Relaxed structures: C2221 Y3TaO7(100) on Fm-3m NaBr(110)

1 cell of Y3TaO7(100) on 3 of NaBr(110), with [001] along [1-1-2]; the film is strained by −2.5% and −2.8% in the plane and +2.7% along its normal. The learned potential PET-MAD placed the film on the substrate, for up to three pairs of terminations. DFT then relaxed up to 6 Å on each side of the interface, with the rest of the substrate held and the rest of the film rigid, and the same atoms of each slab alone.

The interface (27 Br, 27 Na, 70 O, 10 Ta and 30 Y atoms), relaxed in r2SCAN+rVV10:
164
Lattice="4.165 5.8901 0 -8.3299 5.8901 0 0 0 51.2" pbc="T T F"
Br -4.158 2.943 6.755
Br 0.007 2.943 6.755
Br -4.158 8.834 6.755
Na -4.169 5.89 6.984
Na -0.004 5.89 6.984
Na 4.161 5.89 6.984
Na -2.075 2.946 8.787
Na -6.24 8.836 8.787
Na -2.075 8.836 8.787
Br -6.249 5.889 8.915
Br -2.084 5.889 8.915
Br 2.081 5.889 8.915
Br -4.164 2.944 10.948
Br 0.001 2.944 10.948
Br -4.164 8.834 10.948
Na -4.168 5.889 10.999
Na -0.003 5.889 10.999
Na 4.162 5.889 10.999
Na -2.083 2.945 13.052
Na 2.082 2.945 13.052
Br -6.247 5.89 13.052
Br -2.083 5.89 13.052
Br 2.083 5.89 13.052
Na -2.083 8.835 13.052
Na 0 0 15.134
Br -4.165 2.945 15.134
Br 0 2.945 15.134
Na -4.165 5.89 15.134
Na 0 5.89 15.134
Br -4.165 8.835 15.134
Na -2.083 2.945 17.216
Na 2.082 2.945 17.216
Br -6.247 5.89 17.216
Br -2.083 5.89 17.216
Br 2.083 5.89 17.216
Na -2.083 8.835 17.216
Br -4.169 8.79 19.221
Br -0.024 2.942 19.288
Br -4.165 2.991 19.258
Na 0.023 5.916 19.302
Na -4.13 11.741 19.324
Na -4.19 5.894 19.501
Na -6.281 8.779 21.181
Na -2.121 3.03 21.292
Br 2.174 5.898 21.334
Na -2.071 8.804 21.258
Br -1.929 5.937 21.447
Br -6.524 5.807 21.661
Br -4.365 8.431 23.12
Na 0.32 6.274 23.299
Br -3.979 3.155 23.421
Br -0.299 3.375 23.791
Na -2.202 10.019 24.194
Y -0.322 0.759 25.031
O 1.83 5.848 24.97
Y 2.265 3.635 25.234
Na -2.598 6.047 25.406
O -6.479 7.105 25.502
O -4.055 10.518 25.577
O -2.505 8.19 25.809
O 1.073 4.06 26.949
O -5.852 4.749 26.896
O -0.834 1.328 27.026
O -3.171 2.815 27.027
Y 1.023 6.485 26.95
O -4.98 8.521 27.045
Ta -3.186 9.375 26.964
O -1.036 5.79 27.121
Ta -5.544 6.638 27.112
Y -1.119 3.598 27.397
O -3.826 6.082 27.649
Y -4.378 3.787 28.524
O -2.293 8.687 28.58
O -4.171 10.391 28.623
O -6.375 7.007 28.734
Y 2.115 3.542 28.838
Y -2.002 6.533 28.971
Y -0.308 0.717 29.129
O -0.023 3.062 29.334
O -2.353 4.247 29.29
O 1.697 5.691 29.292
O -0.028 7.704 29.549
Y -3.22 9.534 30.548
O -3.201 7.171 30.737
O -1.63 1.731 30.829
Ta -1.236 3.653 30.845
O -5.251 4.386 30.756
O -0.75 5.542 30.814
Ta 0.847 6.634 30.835
O -7.595 5.909 30.895
O -5.407 8.898 30.879
Y -5.398 6.611 31.085
O 0.014 3.196 32.216
O -2.475 4.139 32.212
O 1.765 5.738 32.404
O -0.062 7.487 32.399
Y -0.308 0.891 32.608
Y -2.151 6.442 32.606
Y 2.087 3.606 32.891
Y -4.546 3.727 32.888
O -4.27 6.036 33.095
O -6.52 7.187 33.097
O -2.452 8.525 33.292
O -4.169 10.589 33.292
Y 0.851 6.611 34.406
O -1.17 1.411 34.662
O -3.426 3.02 34.662
O 0.964 4.315 34.662
O -5.819 4.704 34.663
O -1.291 5.923 34.664
Ta -5.393 6.611 34.66
O -4.967 8.519 34.66
Ta -3.31 9.556 34.662
Y -1.233 3.666 34.912
O -4.151 6.141 36.043
O -6.64 7.084 36.039
O -2.4 8.683 36.231
O -4.227 10.433 36.226
Y 2.014 3.497 36.433
Y -4.473 3.836 36.435
Y -0.381 0.782 36.714
Y -2.078 6.551 36.718
O -0.105 3.091 36.922
O -2.355 4.242 36.924
O 1.713 5.58 37.119
O -0.004 7.644 37.118
Y -3.314 9.556 38.232
O -1.654 1.759 38.49
Ta -1.228 3.666 38.487
O -5.335 4.356 38.489
O -0.802 5.574 38.487
O -7.591 5.965 38.489
Ta 0.855 6.611 38.489
O -3.2 7.26 38.489
O -5.456 8.869 38.491
Y -5.384 6.565 38.794
O -2.59 4.126 39.706
O -0.087 3.218 40.046
O 1.799 5.704 40.021
O -0.081 7.512 40.006
Y -0.239 0.89 40.229
Y -2.152 6.392 40.293
Y 2.077 3.529 40.527
Y -4.498 3.685 40.749
O -6.491 7.187 40.743
O -4.271 5.943 40.761
O -4.072 10.47 40.787
O -2.354 8.401 41.33
Y 0.862 6.605 41.89
O -1.087 5.687 42.021
O -1.014 1.194 42.333
O -3.191 2.904 42.304
O -4.991 8.541 42.295
Ta -3.357 9.664 42.271
Y -1.12 3.622 42.505
O 1.243 4.41 42.476
O -5.882 4.731 42.535
Ta -5.079 6.536 42.456
O -3.624 6.477 43.423
O -6.394 7.051 43.895
Y 2.063 3.342 44.039
O -4.232 10.353 43.983
Y -0.095 0.815 44.164
O -0.102 2.95 44.451

The strained slab of C2221 Y3TaO7(100) alone (70 O, 10 Ta and 30 Y atoms), relaxed in r2SCAN+rVV10:
110
Lattice="4.165 5.8901 0 -8.3299 5.8901 0 0 0 33.6" pbc="T T F"
O 1.915 5.787 7.01
Y -0.243 0.613 7.289
Y 2.273 3.617 7.417
O -6.443 7.219 7.48
O -4.054 10.369 7.555
O -2.577 7.961 7.972
O -5.864 4.763 8.925
O 0.992 4.015 8.978
Y 0.953 6.506 8.969
Ta -3.118 9.285 8.986
O -0.886 1.326 9.132
O -3.224 2.807 9.159
Ta -5.486 6.627 9.181
O -4.977 8.537 9.158
O -0.985 5.783 9.436
Y -1.206 3.642 9.578
O -3.946 6.083 10.075
Y -4.417 3.814 10.694
O -6.475 7.019 10.683
O -2.298 8.7 10.675
O -4.198 10.397 10.712
Y 2.092 3.549 10.933
Y -0.342 0.707 11.238
Y -2.01 6.552 11.158
O -0.043 3.071 11.449
O 1.656 5.704 11.382
O -2.386 4.232 11.456
O -0.05 7.764 11.768
Y -3.251 9.557 12.639
O -5.279 4.399 12.889
O -0.752 5.535 12.949
O -3.21 7.222 12.912
O -1.623 1.718 12.96
Ta -1.237 3.643 12.984
O -7.592 5.938 12.997
Ta 0.844 6.633 12.964
O -5.45 8.898 12.964
Y -5.397 6.608 13.22
O -2.473 4.136 14.347
O 0.015 3.193 14.351
O 1.766 5.735 14.539
O -0.061 7.485 14.534
Y -0.307 0.888 14.743
Y -2.15 6.439 14.741
Y 2.088 3.603 15.026
Y -4.545 3.724 15.022
O -4.268 6.033 15.23
O -6.519 7.185 15.232
O -2.451 8.523 15.427
O -4.167 10.586 15.427
Y 0.853 6.608 16.54
O -1.169 1.408 16.797
O -3.425 3.017 16.797
O 0.966 4.312 16.797
O -5.817 4.701 16.798
O -1.29 5.921 16.799
Ta -5.391 6.609 16.794
O -4.966 8.516 16.795
Ta -3.309 9.553 16.797
Y -1.232 3.663 17.047
O -4.15 6.138 18.178
O -6.638 7.081 18.174
O -2.398 8.68 18.366
O -4.226 10.43 18.361
Y 2.015 3.494 18.568
Y -4.472 3.833 18.57
Y -0.38 0.779 18.849
Y -2.077 6.548 18.853
O -0.103 3.088 19.057
O -2.353 4.24 19.059
O 1.714 5.577 19.254
O -0.002 7.641 19.253
Y -3.312 9.553 20.367
O -1.652 1.756 20.625
Ta -1.226 3.663 20.621
O -5.334 4.353 20.624
O -0.801 5.571 20.622
O -7.589 5.962 20.623
Ta 0.856 6.608 20.623
O -3.199 7.257 20.624
O -5.455 8.866 20.626
Y -5.382 6.562 20.929
O -2.588 4.124 21.84
O -0.079 7.509 22.141
O -0.086 3.215 22.18
O 1.801 5.701 22.156
Y -0.237 0.887 22.364
Y -2.15 6.39 22.428
Y 2.078 3.526 22.662
Y -4.497 3.682 22.884
O -4.269 5.94 22.896
O -6.49 7.184 22.878
O -4.071 10.467 22.922
O -2.353 8.399 23.464
Y 0.863 6.602 24.024
O -1.086 5.684 24.156
O -3.189 2.901 24.439
O -4.989 8.538 24.43
Ta -3.355 9.661 24.406
O -1.013 1.191 24.468
Y -1.119 3.619 24.64
O 1.244 4.407 24.611
Ta -5.078 6.534 24.59
O -5.88 4.728 24.669
O -3.622 6.475 25.558
O -6.392 7.049 26.03
O -4.231 10.35 26.118
Y 2.064 3.339 26.174
Y -0.094 0.812 26.299
O -0.1 2.948 26.586

The interface (27 Br, 27 Na, 70 O, 10 Ta and 30 Y atoms), relaxed in r2SCAN+rVV10:
164
Lattice="4.165 5.8901 0 -8.3299 5.8901 0 0 0 51.2" pbc="T T F"
Br -4.158 2.943 6.702
Br 0.007 2.943 6.702
Br -4.158 8.834 6.702
Na -4.169 5.89 6.931
Na -0.004 5.89 6.931
Na 4.161 5.89 6.931
Na -2.075 2.946 8.734
Na -6.24 8.836 8.734
Na -2.075 8.836 8.734
Br -6.249 5.889 8.863
Br -2.084 5.889 8.863
Br 2.081 5.889 8.863
Br -4.164 2.944 10.895
Br 0.001 2.944 10.895
Na -4.168 5.889 10.946
Na -0.003 5.889 10.946
Na 4.162 5.889 10.946
Br -4.164 8.834 10.895
Na -2.083 2.945 12.999
Na 2.082 2.945 12.999
Br -6.247 5.89 12.999
Br -2.083 5.89 12.999
Br 2.083 5.89 12.999
Na -2.083 8.835 12.999
Na 0 0 15.081
Br -4.165 2.945 15.081
Br 0 2.945 15.081
Na -4.165 5.89 15.081
Na 0 5.89 15.081
Br -4.165 8.835 15.081
Na -2.083 2.945 17.163
Na 2.082 2.945 17.163
Br -6.247 5.89 17.163
Br -2.083 5.89 17.163
Br 2.083 5.89 17.163
Na -2.083 8.835 17.163
Br -0.028 2.985 19.156
Na -4.122 5.906 19.212
Na 4.075 5.913 19.257
Br -4.15 8.845 19.314
Br -4.136 2.96 19.368
Na 0.048 5.907 19.362
Br -6.3 5.948 21.107
Na 1.965 2.994 21.215
Na -1.944 2.874 21.317
Br 2.127 5.863 21.449
Br -2.043 5.992 21.413
Na -2.091 8.966 21.395
Na -4.3 6.134 22.903
Br 0.055 2.943 23.235
Br -5.441 4.185 24.428
Na 2.563 5.333 24.507
Br -4.455 8.239 24.584
O -2.654 2.174 25.587
Na -0.745 7.293 25.621
Y 1.131 2.072 25.746
O -0.511 0.599 26.093
O 1.446 4.228 26.125
Y -3.122 4.177 26.163
O -1.26 5.147 26.177
Ta -1.771 1.508 27.172
O -1.807 8.373 27.343
O -0.26 2.763 27.397
Ta 0.143 4.697 27.409
O -6.197 7.086 27.377
O 0.718 6.514 27.549
O -4.049 5.51 27.57
Y -6.221 4.727 27.809
Y -3.974 7.76 27.791
O -4.071 9.883 27.781
O -2.844 3.081 28.094
O -0.989 5.318 29.026
Y -0.638 7.604 29.046
O -1.196 0.965 29.056
O 1.226 4.123 29.054
Y 0.938 1.879 29.244
Y -3.069 4.838 29.485
Y -5.016 10.571 29.559
O -5.171 3.8 29.721
O -6.998 5.656 29.772
O -2.781 7.218 29.803
O -5.252 8.102 29.89
Y 0.12 4.742 31.003
O -2.085 3.983 31.229
O 0.087 7.022 31.208
O 0.248 2.478 31.315
Ta -6.067 4.688 31.278
O -4.413 5.743 31.264
Ta -3.995 7.651 31.281
O -3.575 9.556 31.26
O 2.292 5.334 31.372
Y -1.901 1.734 31.527
O -6.925 5.698 32.658
O -1.041 9.556 32.654
O -2.853 7.057 32.841
O -5.112 8.197 32.846
Y -3.142 4.739 33.048
Y -4.826 10.517 33.05
Y 1.101 1.899 33.333
Y -0.739 7.466 33.33
O -0.983 0.869 33.539
O -2.819 2.606 33.537
O 1.44 4.219 33.734
O -1.078 5.15 33.735
Y -3.984 7.626 34.848
Ta -1.902 1.739 35.102
O -0.246 2.776 35.102
Ta 0.18 4.684 35.104
O -3.918 5.377 35.106
O 0.606 6.592 35.105
O -6.186 6.968 35.104
O -1.779 8.287 35.104
O -4.048 9.877 35.104
Y -6.066 4.679 35.354
O -2.76 2.753 36.485
O 3.124 6.611 36.481
O 1.312 4.112 36.668
O -0.947 5.252 36.673
Y 1.023 1.794 36.875
Y -0.661 7.572 36.877
Y -3.064 4.844 37.16
Y -4.904 10.412 37.157
O -5.148 3.814 37.367
O -6.984 5.551 37.364
O -2.725 7.164 37.561
O -5.243 8.095 37.562
Y 0.181 4.681 38.675
O 0.247 2.432 38.933
O -2.022 4.023 38.931
Ta -6.067 4.684 38.929
O 2.386 5.342 38.931
O -4.41 5.721 38.929
O 0.117 6.932 38.931
Ta -3.985 7.629 38.931
O -3.559 9.537 38.933
Y -1.847 1.764 39.247
O -1.091 9.511 40.333
O -6.858 5.653 40.467
O -2.766 7.074 40.463
O -5.142 8.147 40.461
Y -2.99 4.704 40.722
Y -4.9 10.529 40.712
O -0.736 5.049 40.911
Y -0.615 7.405 40.921
O -0.898 0.888 41.156
O -2.773 2.595 41.228
Y 1.135 1.936 41.251
O 1.594 4.141 41.902
Y -6.055 4.515 42.362
O -4.206 5.388 42.389
Y -3.822 7.48 42.422
O 0.553 6.527 42.586
O -3.987 9.749 42.648
Ta -0.276 4.675 42.784
Ta -1.853 1.543 42.906
O -0.348 2.766 42.868
O -1.644 8.335 43.035
O -5.896 7.62 43.165
O -1.764 5.609 43.411
O 3.064 6.03 43.809
Y 2.5 3.875 43.866
O -2.819 2.395 44.302
Y -0.451 7.179 44.395
O 0.603 4.852 44.504

The strained slab of C2221 Y3TaO7(100) alone (70 O, 10 Ta and 30 Y atoms), relaxed in r2SCAN+rVV10:
110
Lattice="4.165 5.8901 0 -8.3299 5.8901 0 0 0 32" pbc="T T F"
O -1.869 2.191 6.619
Y 0.594 2.002 6.718
O 1.046 4.049 6.784
Y -3.47 3.671 7.226
O -1.629 4.934 7.27
O 3.773 6.122 7.77
O -1.299 8.824 7.896
O -6.223 7.174 8.071
Ta -0.065 4.693 8.194
O 0.613 6.514 8.213
Ta -1.784 1.333 8.362
O -4.108 5.419 8.427
O -0.326 2.745 8.553
Y -6.313 4.837 8.668
Y -4.187 7.619 8.751
O -3.969 9.647 8.778
O -2.922 2.911 9.183
Y -0.686 7.641 9.846
O 1.245 4.212 9.876
O -1.009 5.373 9.92
O -1.281 1.031 10.248
Y 0.91 1.952 10.217
Y 3.301 4.674 10.429
Y -3.078 4.823 10.363
O -5.242 3.802 10.598
O -2.833 7.236 10.616
O -7.025 5.709 10.653
O -5.289 8.066 10.78
Y 0.118 4.803 11.845
O -2.092 4.013 12.109
Ta -6.076 4.699 12.149
O -4.412 5.75 12.127
O 0.065 7.07 12.05
O -3.586 9.56 12.12
O 0.25 2.547 12.223
Ta -3.99 7.66 12.177
O 2.281 5.298 12.262
Y -1.91 1.75 12.404
O -6.934 5.714 13.535
O -1.05 9.572 13.531
O -2.862 7.073 13.718
O -5.121 8.212 13.723
Y -3.151 4.755 13.925
Y -4.835 10.532 13.926
Y 1.092 1.915 14.21
Y -0.748 7.482 14.206
O -0.993 0.884 14.416
O -2.829 2.622 14.414
O 1.43 4.235 14.61
O -1.087 5.165 14.611
Y -3.994 7.642 15.724
Ta -1.911 1.755 15.978
O -0.255 2.792 15.979
Ta 0.171 4.7 15.98
O -3.927 5.393 15.983
O 0.597 6.608 15.982
O -6.196 6.983 15.981
O -1.788 8.303 15.98
O -4.057 9.893 15.981
Y -6.075 4.695 16.231
O -2.769 2.769 17.362
O 3.114 6.627 17.358
O 1.303 4.128 17.545
O -0.956 5.267 17.55
Y 1.013 1.81 17.751
Y -0.67 7.587 17.753
Y -3.073 4.86 18.037
Y -4.913 10.427 18.033
O -5.157 3.829 18.243
O -6.994 5.567 18.241
O -2.735 7.18 18.437
O -5.252 8.111 18.438
Y 0.172 4.697 19.551
O 0.238 2.448 19.81
O -2.031 4.038 19.808
Ta -6.076 4.7 19.805
O 2.377 5.357 19.807
O -4.42 5.737 19.806
O 0.108 6.948 19.808
Ta -3.994 7.645 19.807
O -3.568 9.553 19.809
Y -1.856 1.779 20.124
O -1.1 9.527 21.209
O -6.867 5.668 21.343
O -2.775 7.09 21.339
O -5.151 8.162 21.338
Y -2.999 4.72 21.598
Y -4.909 10.544 21.589
O -0.745 5.065 21.788
Y -0.624 7.421 21.798
O -0.907 0.904 22.032
Y 1.125 1.952 22.128
O -2.782 2.611 22.105
O 1.585 4.157 22.779
Y -6.064 4.53 23.239
O -4.215 5.404 23.265
Y -3.831 7.495 23.299
O 0.544 6.542 23.462
O -3.996 9.765 23.524
O -0.357 2.781 23.745
Ta -0.285 4.69 23.661
Ta -1.862 1.559 23.783
O -1.654 8.351 23.912
O -5.905 7.636 24.041
O -1.773 5.624 24.288
Y 2.491 3.891 24.743
O 3.055 6.045 24.686
O -2.828 2.411 25.179
Y -0.46 7.195 25.272
O 0.594 4.868 25.38
